Relaxed structures from a DFT study of La in place of Zr paired with a vacancy of O at the 180° domain wall on (010) in polar orthorhombic (Pca21) ZrO2

They can include metastable forms and reference structures, such as a clean host or a free molecule. Learned potentials proposed many of the starting structures, and made any amorphous part.

The defect with the wall at one place (LaO175Zr87, charge +1), relaxed in r2SCAN+rVV10:
263
Lattice="5.0826 5.2714 0 -5.0826 5.2714 0 0.0003 -0.0006 55.8337" pbc="T T T"
O -1.294 1.579 0.065
O -3.834 6.371 0.061
O 1.249 6.371 0.061
O -1.294 6.85 0.065
Zr 0.014 2.675 1.242
Zr -2.535 5.266 1.241
Zr 2.548 5.266 1.241
Zr 0.014 7.947 1.242
O 1.247 1.642 2.529
O -1.273 3.685 2.523
O -3.813 4.244 2.524
O 1.269 4.244 2.524
O -1.296 6.286 2.532
O 3.787 6.286 2.532
O 1.247 6.913 2.529
O -1.273 8.956 2.523
Zr -2.56 2.656 3.786
Zr 2.523 2.656 3.786
Zr -0.026 5.262 3.786
Zr 5.057 5.262 3.786
O -1.265 1.562 4.991
O -3.805 6.347 4.987
O 1.278 6.347 4.987
O -1.265 6.833 4.991
O 1.378 3.749 5.141
O -1.164 4.159 5.137
O 3.919 4.159 5.137
O 1.378 9.021 5.141
Zr 0.074 2.524 6.257
Zr -2.471 5.379 6.257
Zr 2.612 5.379 6.257
Zr 0.074 7.796 6.257
O 1.808 1.883 7.303
O -0.732 6.014 7.302
O 4.351 6.014 7.302
O 1.808 7.155 7.303
O -0.767 3.386 7.9
O -3.308 4.511 7.9
O 1.775 4.511 7.9
O -0.767 8.657 7.9
Zr -2.523 2.777 8.934
Zr 2.559 2.777 8.934
Zr 0.017 5.119 8.932
Zr 0.017 10.39 8.932
O -1.244 1.423 9.957
O -3.785 6.47 9.957
O 1.298 6.47 9.957
O -1.244 6.694 9.958
O 1.313 3.838 10.317
O -1.228 4.055 10.317
O 3.855 4.054 10.317
O 1.313 9.11 10.317
Zr 0.029 2.471 11.295
Zr -2.513 5.42 11.296
Zr 2.57 5.419 11.295
Zr 0.029 7.743 11.294
O -0.685 5.968 12.318
O 4.4 5.967 12.315
O -3.226 7.193 12.316
O 1.857 7.192 12.316
O -0.673 3.323 13.018
O -3.215 4.563 13.018
O 1.869 4.563 13.019
O -0.673 8.595 13.019
Zr -2.51 2.787 13.988
Zr 2.574 2.787 13.988
Zr 0.032 5.099 13.988
Zr 0.031 10.369 13.987
O -1.243 1.398 14.998
O -3.782 6.484 15.002
O 1.298 6.482 15.003
O -1.243 6.673 15.006
O 1.319 3.84 15.387
O -1.223 4.043 15.384
O 3.861 4.039 15.388
O 1.319 9.116 15.386
Zr 0.028 2.46 16.334
Zr -2.512 5.42 16.335
Zr 2.572 5.416 16.342
Zr 0.033 7.738 16.341
O -0.698 5.979 17.383
O 4.403 5.961 17.368
O -3.244 7.173 17.391
O 1.862 7.185 17.366
O -0.666 3.323 18.054
O -3.202 4.564 18.069
O 1.885 4.551 18.07
O -0.648 8.59 18.08
Zr -2.488 2.792 19.024
Zr 2.601 2.769 19.038
Zr 0.049 5.088 19.023
Zr 0.066 10.384 19.035
O -1.223 1.418 20.041
O 1.305 6.473 20.048
O -3.746 6.449 20.14
O -1.226 6.677 20.112
O 1.34 3.792 20.422
O -1.207 4.08 20.409
O 3.887 4.055 20.418
O 1.35 9.093 20.443
Zr 0.021 2.454 21.413
Zr 2.582 5.403 21.365
Zr 0.051 7.75 21.364
Zr -2.491 5.378 21.462
O 4.283 6.006 22.443
O 1.748 7.117 22.446
O -0.858 6.171 22.63
O 1.622 1.785 22.685
O -0.793 3.462 22.966
O 1.817 4.487 23.021
O -3.239 4.55 23.147
O -0.656 8.732 23.065
Zr -2.462 2.682 24.044
Zr -2.304 8.032 24.012
Zr 0.121 5.071 24.063
Zr 0.061 10.437 24.117
O -0.973 1.55 24.942
O 1.42 6.309 25.192
O 1.273 3.528 25.301
O 1.276 8.935 25.334
O -1.209 4.067 25.396
O 3.794 4.186 25.387
O -1.435 6.684 25.413
Zr -0.127 2.568 26.544
O -4.171 6.067 26.505
Zr 0.039 7.804 26.526
Zr 2.349 4.941 26.717
Zr -2.465 4.996 26.725
O 0.593 6.103 27.58
O 1.376 3.485 27.844
O 3.403 6.433 27.759
O 1.426 8.84 27.837
O -1.214 8.794 27.851
O -1.131 3.73 27.968
O -2.109 6.126 28.362
La -4.999 5.262 29.047
Zr -2.475 2.615 29.332
Zr -0.151 5.3 29.322
Zr -2.496 7.931 29.397
O 1.386 6.386 30.244
O 1.122 3.845 30.361
O -1.411 4.1 30.442
O 3.678 4.099 30.421
O 1.249 8.982 30.497
O -1.252 1.493 30.63
O -3.711 6.615 30.647
O -1.119 6.7 30.633
Zr 2.462 5.238 31.702
Zr -0.04 2.783 31.753
Zr -2.62 5.183 31.775
Zr -0.107 8.114 31.809
O 0.717 4.628 32.699
O -1.783 3.444 32.798
O 3.242 3.451 32.761
O -4.377 4.628 32.752
O 3.325 6.081 33.342
O 0.835 7.177 33.295
O 0.772 1.953 33.399
O -1.756 6.107 33.354
Zr -0.01 5.459 34.418
Zr 2.552 7.803 34.434
Zr -0.017 0.215 34.453
Zr -2.553 7.811 34.454
O 1.231 3.897 35.401
O -1.298 4.123 35.42
O 3.775 4.121 35.413
O 1.235 9.159 35.392
O 1.25 6.531 35.749
O -1.285 1.47 35.778
O -3.824 6.542 35.791
O -1.28 6.741 35.766
Zr -0.018 2.849 36.805
Zr -2.559 5.158 36.799
Zr 2.514 5.163 36.799
Zr -0.017 8.115 36.793
O -1.859 3.376 37.767
O 3.221 3.376 37.761
O -4.398 4.621 37.762
O 0.684 4.622 37.767
O 0.698 1.978 38.478
O -1.837 6.023 38.47
O 3.245 6.02 38.471
O 0.707 7.243 38.463
Zr -0.004 0.205 39.491
Zr -0.005 5.478 39.495
Zr -2.546 7.791 39.49
Zr 2.537 7.788 39.492
O 1.252 3.903 40.449
O -1.289 4.091 40.449
O 3.793 4.091 40.448
O 1.251 9.172 40.447
O -1.277 1.45 40.84
O -3.817 6.54 40.84
O 1.264 6.542 40.839
O -1.276 6.723 40.838
Zr -0.007 2.841 41.839
Zr -2.55 5.148 41.838
Zr 2.533 5.148 41.838
Zr -0.008 8.113 41.839
O -1.857 3.367 42.809
O 3.225 3.368 42.809
O -4.398 4.619 42.81
O 0.685 4.619 42.81
O 0.693 1.976 43.528
O -1.848 6.009 43.527
O 3.234 6.008 43.528
O 0.693 7.248 43.528
Zr -0.005 0.2 44.534
Zr -0.005 5.472 44.534
Zr -2.546 7.782 44.533
Zr 2.537 7.782 44.533
O 1.255 3.897 45.499
O -1.286 4.083 45.499
O 3.796 4.083 45.499
O 1.255 9.168 45.498
O -1.279 1.446 45.889
O -3.82 6.533 45.889
O 1.263 6.533 45.889
O -1.279 6.717 45.889
Zr -0.006 2.833 46.88
Zr -2.548 5.143 46.879
Zr 2.535 5.143 46.879
Zr -0.006 8.105 46.88
O -1.847 3.368 47.866
O 3.236 3.368 47.866
O -4.387 4.606 47.866
O 0.695 4.606 47.867
O 0.692 1.968 48.572
O -1.849 6.004 48.572
O 3.234 6.004 48.572
O 0.692 7.239 48.572
Zr -0.017 0.189 49.573
Zr -0.017 5.46 49.573
Zr -2.557 7.781 49.572
Zr 2.525 7.781 49.572
O 1.247 3.878 50.568
O -1.294 4.089 50.567
O 3.788 4.089 50.567
O 1.247 9.149 50.568
O -1.293 1.46 50.929
O -3.833 6.507 50.929
O 1.249 6.507 50.929
O -1.293 6.731 50.929
Zr -0.007 2.812 51.934
Zr -2.549 5.152 51.932
Zr 2.534 5.152 51.932
Zr -0.007 8.083 51.934
O -1.761 3.422 52.986
O -4.301 4.54 52.986
O 0.781 4.54 52.986
O -1.761 8.694 52.986
O 0.726 1.917 53.583
O -1.814 6.043 53.582
O 3.269 6.043 53.582
O 0.726 7.189 53.583
Zr -0.076 0.135 54.608
Zr -0.076 5.406 54.608
Zr -2.614 7.819 54.608
Zr 2.469 7.82 54.608
O 1.176 3.775 55.749
O -1.366 4.175 55.746
O 3.717 4.175 55.746
O 1.176 9.046 55.749

The defect with the wall at one place (LaO175Zr87, charge +1), relaxed in r2SCAN+rVV10:
263
Lattice="5.0826 5.2714 0 -5.0826 5.2714 0 0.0003 -0.0006 55.8337" pbc="T T T"
O -1.315 1.551 0.072
O -3.858 6.344 0.077
O 1.225 6.344 0.077
O -1.315 6.823 0.072
Zr -0.021 2.657 1.257
Zr -2.555 5.246 1.257
Zr 2.528 5.246 1.257
Zr -0.021 7.928 1.257
O 1.218 1.636 2.545
O -1.305 3.677 2.538
O -3.847 4.239 2.537
O 1.236 4.239 2.537
O -1.321 6.28 2.541
O 3.761 6.28 2.541
O 1.219 6.907 2.545
O -1.305 8.948 2.538
Zr 2.479 2.663 3.803
Zr -0.054 5.264 3.803
Zr 5.028 5.264 3.803
Zr 2.479 7.935 3.803
O -1.303 1.575 5.002
O -3.846 6.362 5.006
O 1.236 6.362 5.006
O -1.303 6.846 5.002
O 1.333 3.765 5.15
O -1.207 4.173 5.154
O 3.875 4.173 5.154
O 1.333 9.036 5.15
Zr 0.026 2.545 6.274
Zr -2.512 5.398 6.275
Zr 2.571 5.398 6.275
Zr 0.026 7.816 6.274
O 1.763 1.909 7.317
O -0.779 6.04 7.318
O 4.303 6.04 7.318
O 1.763 7.18 7.317
O -0.82 3.413 7.914
O -3.362 4.537 7.914
O 1.721 4.537 7.914
O -0.82 8.684 7.914
Zr 2.504 2.805 8.95
Zr -2.578 2.805 8.95
Zr -0.036 5.146 8.952
Zr -0.036 10.417 8.952
O -1.3 1.453 9.972
O -3.841 6.501 9.972
O 1.241 6.501 9.973
O -1.3 6.724 9.972
O 1.255 3.869 10.333
O -1.286 4.085 10.333
O 3.796 4.085 10.333
O 1.255 9.141 10.332
Zr -0.031 2.505 11.314
Zr -2.572 5.453 11.313
Zr 2.511 5.452 11.313
Zr -0.031 7.776 11.314
O 1.797 1.957 12.331
O -0.745 6.002 12.331
O 4.338 6.002 12.33
O 1.797 7.228 12.331
O -0.739 3.36 13.035
O -3.281 4.602 13.034
O 1.802 4.602 13.035
O -0.739 8.632 13.035
Zr -2.58 2.827 14.006
Zr 2.502 2.827 14.006
Zr -0.038 5.136 14.008
Zr -0.039 10.408 14.007
O -1.315 1.439 15.015
O -3.856 6.527 15.016
O 1.226 6.526 15.017
O -1.314 6.711 15.016
O 1.245 3.886 15.405
O -1.297 4.081 15.404
O 3.786 4.079 15.403
O 1.244 9.157 15.402
Zr -0.046 2.505 16.358
Zr -2.587 5.463 16.355
Zr 2.498 5.462 16.357
Zr -0.044 7.778 16.355
O 1.787 1.962 17.386
O -0.759 6.014 17.387
O 4.333 6.006 17.378
O 1.787 7.233 17.382
O -0.734 3.36 18.092
O -3.276 4.612 18.087
O 1.809 4.61 18.094
O -0.736 8.635 18.093
Zr 2.512 2.829 19.049
Zr -0.039 5.143 19.049
Zr -2.581 2.83 19.051
Zr -0.035 10.413 19.052
O -1.319 1.442 20.066
O -3.854 6.526 20.084
O 1.216 6.523 20.072
O -1.308 6.73 20.096
O 1.244 9.149 20.437
O 1.253 3.881 20.453
O -1.291 4.099 20.455
O 3.795 4.094 20.467
Zr -0.039 2.514 21.394
Zr -2.587 5.466 21.416
Zr 2.481 5.454 21.4
Zr -0.048 7.8 21.418
O 1.75 7.208 22.423
O 1.744 1.948 22.498
O -0.814 6.062 22.528
O 4.255 6.054 22.456
O -0.73 3.401 23.097
O -3.321 4.581 23.07
O 1.803 4.584 23.156
O -0.763 8.634 23.175
Zr -2.517 2.798 24.036
Zr 0.011 5.161 24.113
Zr -0.061 10.459 24.087
Zr 2.538 2.796 24.152
O 1.304 6.56 25.117
O -1.248 1.496 25.198
O -3.835 6.478 25.182
O 1.249 9.157 25.33
O -1.295 4.11 25.428
O -1.308 6.711 25.424
O 1.225 3.824 25.507
O 3.781 4.201 25.52
Zr -2.674 5.277 26.416
Zr 0.053 7.924 26.5
Zr -0.067 2.56 26.554
Zr 2.38 5.425 26.552
O 0.729 6.392 27.628
O -3.447 3.893 27.781
O 3.613 6.595 27.773
O -3.56 6.768 27.751
O -0.841 3.849 27.98
O 1.83 4.249 28.142
O -0.983 8.474 28.051
La 0.061 10.46 29.151
Zr 2.58 2.677 29.342
Zr -2.316 2.751 29.303
Zr 0.243 5.167 29.282
O -0.934 6.762 30.199
O 1.635 6.333 30.303
O -1.305 4.199 30.433
O -1.055 1.605 30.511
O 1.192 3.743 30.52
O 1.334 8.912 30.527
O 3.718 4.028 30.612
O -3.517 6.462 30.566
Zr -0.022 7.878 31.748
Zr -2.53 5.169 31.805
Zr 2.575 5.273 31.813
Zr 0.082 2.597 31.866
O -1.211 6.288 32.937
O -1.291 3.623 32.996
O -3.844 4.211 33.012
O 1.273 4.219 33.009
O 1.314 6.83 32.975
O 1.286 1.539 33.149
O 3.846 6.281 33.072
O -1.248 8.885 33.072
Zr 0.021 5.274 34.318
Zr 2.56 7.837 34.328
Zr -5.04 5.266 34.37
Zr -2.497 7.876 34.359
O 1.246 3.692 35.483
O -1.294 4.166 35.47
O 3.791 4.179 35.528
O 1.247 8.95 35.491
O -1.329 1.498 35.644
O 1.226 6.36 35.594
O -1.303 6.751 35.599
O -3.873 6.359 35.709
Zr -0.05 2.712 36.808
Zr -2.593 5.111 36.816
Zr 2.469 5.145 36.817
Zr -0.069 7.996 36.816
O -1.797 3.345 37.81
O 0.733 4.497 37.806
O -1.81 8.619 37.813
O 0.749 9.754 37.826
O 0.799 1.844 38.422
O -1.721 6.021 38.389
O 3.357 6.007 38.406
O 0.83 7.093 38.378
Zr 0.009 0.119 39.49
Zr 0.007 5.389 39.484
Zr -2.539 7.733 39.489
Zr 2.551 7.732 39.485
O 1.248 3.812 40.465
O -1.293 4.044 40.462
O 3.789 4.043 40.466
O 1.25 9.076 40.468
O -1.277 1.396 40.828
O -3.816 6.456 40.831
O 1.264 6.458 40.818
O -1.275 6.665 40.819
Zr -0.012 2.769 41.849
Zr 2.529 5.088 41.849
Zr -0.013 8.04 41.848
Zr -2.552 5.084 41.85
O -1.847 3.308 42.825
O 0.691 4.551 42.823
O -1.85 8.579 42.823
O 0.693 9.82 42.825
O 0.705 1.906 43.528
O -1.835 5.955 43.525
O 3.247 5.953 43.527
O 0.708 7.176 43.524
Zr -0.006 0.137 44.542
Zr -0.006 5.409 44.542
Zr -2.548 7.725 44.543
Zr 2.535 7.724 44.543
O 1.249 3.836 45.509
O -1.292 4.029 45.509
O 3.79 4.029 45.509
O 1.249 9.106 45.51
O -1.283 1.39 45.896
O -3.824 6.474 45.895
O 1.258 6.474 45.895
O -1.283 6.662 45.895
Zr -0.014 2.778 46.891
Zr -2.554 5.089 46.892
Zr 2.528 5.089 46.892
Zr -0.014 8.05 46.891
O -1.852 3.316 47.878
O 0.688 4.553 47.878
O -1.853 8.587 47.878
O 0.688 9.825 47.878
O 0.685 1.915 48.581
O -1.857 5.956 48.581
O 3.226 5.956 48.581
O 0.685 7.186 48.581
Zr -0.028 0.14 49.585
Zr -0.028 5.411 49.585
Zr -2.57 7.733 49.586
Zr 2.513 7.733 49.586
O 1.232 3.831 50.579
O -1.31 4.045 50.579
O 3.773 4.045 50.579
O 1.232 9.102 50.579
O -1.306 1.415 50.939
O -3.847 6.461 50.94
O 1.235 6.461 50.94
O -1.306 6.686 50.939
Zr -0.024 2.77 51.946
Zr -2.564 5.109 51.947
Zr 2.518 5.109 51.947
Zr -0.024 8.041 51.946
O -1.777 3.382 52.999
O -4.319 4.499 52.999
O 0.764 4.499 52.999
O -1.777 8.653 52.999
O 0.709 1.876 53.593
O -1.833 6.005 53.594
O 3.249 6.005 53.594
O 0.709 7.147 53.593
Zr -0.094 0.1 54.622
Zr -0.094 5.372 54.622
Zr -2.64 7.788 54.622
Zr 2.443 7.788 54.622
O 1.15 3.745 55.759
O -1.391 4.147 55.762
O 3.692 4.147 55.762
O 1.15 9.016 55.759

The defect with the wall at one place (LaO175Zr87, charge +1), relaxed in r2SCAN+rVV10:
263
Lattice="5.0826 5.2714 0 -5.0826 5.2714 0 0.0003 -0.0006 55.8337" pbc="T T T"
O -1.344 1.562 0.077
O -3.884 6.354 0.075
O 1.198 6.354 0.075
O -1.344 6.833 0.077
Zr -0.04 2.659 1.257
Zr -2.586 5.25 1.257
Zr 2.496 5.251 1.257
Zr -0.04 7.93 1.257
O 1.197 1.628 2.541
O -1.326 3.67 2.538
O -3.867 4.23 2.539
O 1.216 4.23 2.539
O -1.345 6.273 2.543
O 3.738 6.273 2.543
O 1.197 6.899 2.541
O -1.326 8.942 2.538
Zr 2.465 2.646 3.801
Zr -0.081 5.247 3.801
Zr 5.002 5.247 3.801
Zr 2.465 7.917 3.801
O -1.323 1.549 5.002
O -3.863 6.337 5
O 1.219 6.337 5
O -1.323 6.82 5.002
O -1.225 4.146 5.15
O 3.857 4.146 5.15
O 1.317 3.739 5.152
O 1.316 9.011 5.152
Zr 0.012 2.514 6.27
Zr -2.531 5.369 6.27
Zr 2.551 5.369 6.27
Zr 0.012 7.785 6.27
O 1.748 1.874 7.313
O -0.792 6.003 7.312
O 4.291 6.003 7.312
O 1.748 7.146 7.313
O -0.832 3.375 7.911
O -3.372 4.502 7.911
O 1.71 4.502 7.911
O -0.832 8.647 7.911
Zr -2.59 2.768 8.946
Zr 2.493 2.768 8.946
Zr -0.049 5.108 8.945
Zr -0.049 10.379 8.945
O -1.312 1.412 9.965
O -3.852 6.462 9.965
O 1.23 6.462 9.965
O -1.311 6.683 9.965
O 1.244 3.83 10.327
O -1.297 4.043 10.327
O 3.785 4.043 10.327
O 1.244 9.101 10.327
Zr -0.04 2.461 11.304
Zr -2.582 5.41 11.305
Zr 2.501 5.41 11.305
Zr -0.04 7.733 11.304
O 1.791 1.914 12.321
O -0.751 5.956 12.321
O 4.333 5.956 12.32
O 1.79 7.185 12.321
O -0.744 3.312 13.027
O -3.285 4.556 13.027
O 1.798 4.556 13.027
O -0.744 8.584 13.028
Zr -2.586 2.779 13.997
Zr 2.497 2.779 13.997
Zr -0.044 5.088 13.996
Zr -0.045 10.359 13.996
O -1.32 1.387 15.002
O -3.86 6.478 15.002
O 1.222 6.477 15.002
O -1.319 6.659 15.005
O 1.24 3.837 15.394
O -1.301 4.027 15.393
O 3.781 4.027 15.395
O 1.24 9.11 15.394
Zr -0.049 2.452 16.34
Zr -2.588 5.411 16.341
Zr 2.494 5.412 16.343
Zr -0.045 7.724 16.343
O 1.788 1.908 17.366
O 4.337 5.948 17.363
O -0.749 5.952 17.368
O 1.799 7.186 17.36
O -0.729 3.301 18.079
O -3.271 4.559 18.083
O 1.81 4.557 18.081
O -0.727 8.575 18.082
Zr -2.578 2.779 19.039
Zr 2.501 2.777 19.033
Zr -0.042 5.081 19.039
Zr -0.03 10.36 19.034
O -1.315 1.383 20.048
O 1.222 6.477 20.039
O -3.847 6.474 20.068
O -1.324 6.659 20.055
O 1.253 3.827 20.45
O -1.298 4.031 20.436
O 3.791 4.023 20.43
O 1.251 9.109 20.453
Zr -0.041 2.439 21.398
Zr -2.585 5.407 21.397
Zr 2.51 5.399 21.369
Zr -0.053 7.73 21.369
O 4.348 5.929 22.401
O -0.747 5.969 22.408
O 1.768 7.162 22.389
O 1.762 1.883 22.499
O -0.749 3.327 23.083
O 1.83 4.547 23.122
O -0.708 8.592 23.133
O -3.262 4.585 23.163
Zr -2.617 2.745 24.036
Zr 0.02 5.094 24.032
Zr 2.547 2.78 24.131
Zr -0.025 10.361 24.113
O -1.313 1.391 24.96
O 1.254 6.447 25.114
O -1.283 6.633 25.1
O -1.283 3.978 25.396
O -3.806 6.506 25.419
O 1.252 3.799 25.513
O 3.794 4.03 25.471
O 1.267 9.069 25.491
Zr -0.183 2.489 26.361
Zr -2.442 5.261 26.393
Zr 2.496 5.396 26.491
Zr -0.012 7.695 26.497
O 4.302 6.008 27.259
O -0.688 5.879 27.442
O 1.813 7.191 27.541
O -0.893 8.451 28.118
O -0.58 3.218 28.212
O 1.861 4.441 28.207
O -3.023 4.649 28.17
Zr 0.051 5.153 29.245
La -0.004 10.486 29.203
Zr -2.487 2.819 29.28
Zr 2.637 2.906 29.514
O 1.351 6.503 30.232
O -3.652 6.665 30.302
O -1.142 6.721 30.266
O -1.283 1.583 30.422
O -1.218 4.148 30.547
O 1.271 3.982 30.686
O 1.376 9.1 30.666
O 3.775 3.986 30.782
Zr 0.045 2.573 31.717
Zr -2.479 5.446 31.683
Zr 2.548 5.502 31.731
Zr 0.063 7.783 31.708
O -0.723 0.775 32.705
O 1.801 1.918 32.727
O -0.735 6.042 32.702
O 1.78 7.17 32.752
O -0.759 3.444 33.3
O -3.261 4.561 33.305
O 1.815 4.553 33.334
O -0.691 8.662 33.35
Zr -2.47 2.794 34.398
Zr 2.626 2.78 34.381
Zr -5.003 5.195 34.37
Zr 0.079 5.206 34.393
O -1.143 1.572 35.461
O -3.687 6.413 35.479
O 1.394 6.419 35.488
O -1.144 6.828 35.48
O 1.262 3.741 35.632
O -1.274 4.237 35.633
O 3.809 4.24 35.638
O 1.269 9.019 35.641
Zr -0.035 2.657 36.855
Zr -2.584 5.315 36.861
Zr 2.502 5.306 36.861
Zr -0.036 7.933 36.862
O 1.263 1.623 38.095
O -1.341 3.667 38.084
O -3.882 4.296 38.089
O 1.201 4.295 38.086
O -1.279 6.341 38.098
O 3.806 6.339 38.089
O 1.26 6.895 38.1
O -1.341 8.939 38.09
Zr -0.023 0.049 39.402
Zr 2.524 2.634 39.403
Zr -0.021 5.32 39.402
Zr 2.525 7.91 39.4
O 1.205 3.734 40.557
O -1.335 4.216 40.558
O 3.747 4.215 40.56
O 1.205 9.006 40.557
O -1.382 1.537 40.7
O -3.924 6.412 40.706
O 1.158 6.412 40.708
O -1.382 6.808 40.705
Zr -0.108 2.766 41.866
Zr -2.651 5.179 41.866
Zr 2.431 5.178 41.866
Zr -0.107 8.038 41.866
O -1.849 3.398 42.874
O 3.234 3.399 42.875
O 0.693 4.541 42.876
O 0.693 9.813 42.876
O 0.76 1.883 43.462
O -1.782 6.056 43.463
O 3.302 6.057 43.461
O 0.759 7.154 43.463
Zr -0.044 0.161 44.539
Zr -0.044 5.433 44.539
Zr -2.585 7.777 44.537
Zr 2.498 7.777 44.537
O 1.202 3.851 45.527
O -1.339 4.085 45.527
O 3.743 4.085 45.527
O 1.202 9.122 45.527
O -1.329 1.44 45.883
O -3.87 6.496 45.883
O 1.213 6.496 45.883
O -1.329 6.711 45.883
Zr -0.059 2.806 46.9
Zr -2.601 5.128 46.899
Zr 2.482 5.128 46.899
Zr -0.059 8.077 46.9
O -1.885 3.353 47.89
O 3.197 3.353 47.89
O 0.656 4.579 47.89
O 0.657 9.851 47.89
O 0.66 1.938 48.579
O -1.881 5.992 48.579
O 3.202 5.992 48.579
O 0.66 7.21 48.579
Zr -0.062 0.166 49.589
Zr -0.062 5.437 49.589
Zr -2.603 7.763 49.589
Zr 2.48 7.763 49.589
O 1.198 3.855 50.585
O -1.343 4.072 50.585
O 3.74 4.072 50.585
O 1.198 9.126 50.585
O -1.34 1.441 50.943
O -3.881 6.485 50.943
O 1.202 6.485 50.942
O -1.34 6.713 50.943
Zr -2.598 5.133 51.95
Zr 2.485 5.133 51.949
Zr -0.055 2.792 51.951
Zr -0.055 8.063 51.951
O -1.808 3.404 53.003
O 3.275 3.404 53.003
O -4.349 4.519 53.003
O 0.734 4.519 53.003
O 0.679 1.896 53.597
O -1.861 6.026 53.596
O 3.222 6.026 53.596
O 0.68 7.168 53.596
Zr 2.418 2.531 54.624
Zr -0.126 5.387 54.624
Zr 4.957 5.387 54.624
Zr 2.418 7.803 54.624
O 1.123 3.757 55.763
O -1.418 4.158 55.761
O 3.665 4.158 55.761
O 1.123 9.028 55.763
